Relaxed crystal structures

MnAl2 (I4/mmm), relaxed in r2SCAN:
{"group": "I4/mmm", "cell": {"a": 3.099, "c": 8.824}, "sites": [["Mn", "2a", 0, 0, 0], ["Al", "4e", 0, 0, 0.3404]]}

SrMn3Al9 (C2/m), relaxed in r2SCAN:
{"group": "C2/m", "cell": {"a": 5.184, "b": 13.022, "c": 6.872, "beta": 111.46}, "sites": [["Sr", "2a", 0, 0, 0], ["Mn", "2d", 0, 0.5, 0.5], ["Mn", "4e", 0.25, 0.25, 0], ["Al", "2c", 0, 0, 0.5], ["Al", "8j", 0.1019, 0.3834, 0.2237], ["Al", "8j", 0.1789, 0.1768, 0.3456]]}

Mn4GaAl5 (C2/m), relaxed in r2SCAN:
{"group": "C2/m", "cell": {"a": 13.58, "b": 4.027, "c": 6.226, "beta": 117.3}, "sites": [["Mn", "4i", 0.1741, 0, 0.9243], ["Mn", "4i", 0.4837, 0, 0.2291], ["Ga", "2a", 0, 0, 0], ["Al", "2c", 0, 0, 0.5], ["Al", "4i", 0.3274, 0, 0.7882], ["Al", "4i", 0.3317, 0, 0.3653]]}

Mn4GaAl5 (P4/mmm), relaxed in r2SCAN:
{"group": "P4/mmm", "cell": {"a": 2.773, "c": 18.481}, "sites": [["Ga", "1a", 0, 0, 0], ["Mn", "2h", 0.5, 0.5, 0.0976], ["Al", "2g", 0, 0, 0.1937], ["Al", "2h", 0.5, 0.5, 0.3079], ["Mn", "2g", 0, 0, 0.403], ["Al", "1d", 0.5, 0.5, 0.5]]}

TbMn4Al8 (I4/mmm), relaxed in r2SCAN:
{"group": "I4/mmm", "cell": {"a": 8.897, "c": 5.088}, "sites": [["Tb", "2a", 0, 0, 0], ["Mn", "8f", 0.25, 0.25, 0.25], ["Al", "8i", 0.3423, 0, 0], ["Al", "8j", 0.2787, 0.5, 0]]}

ThMn4Al8 (I4/mmm), relaxed in r2SCAN:
{"group": "I4/mmm", "cell": {"a": 9, "c": 5.128}, "sites": [["Th", "2a", 0, 0, 0], ["Mn", "8f", 0.25, 0.25, 0.25], ["Al", "8i", 0.3463, 0, 0], ["Al", "8j", 0.2747, 0.5, 0]]}
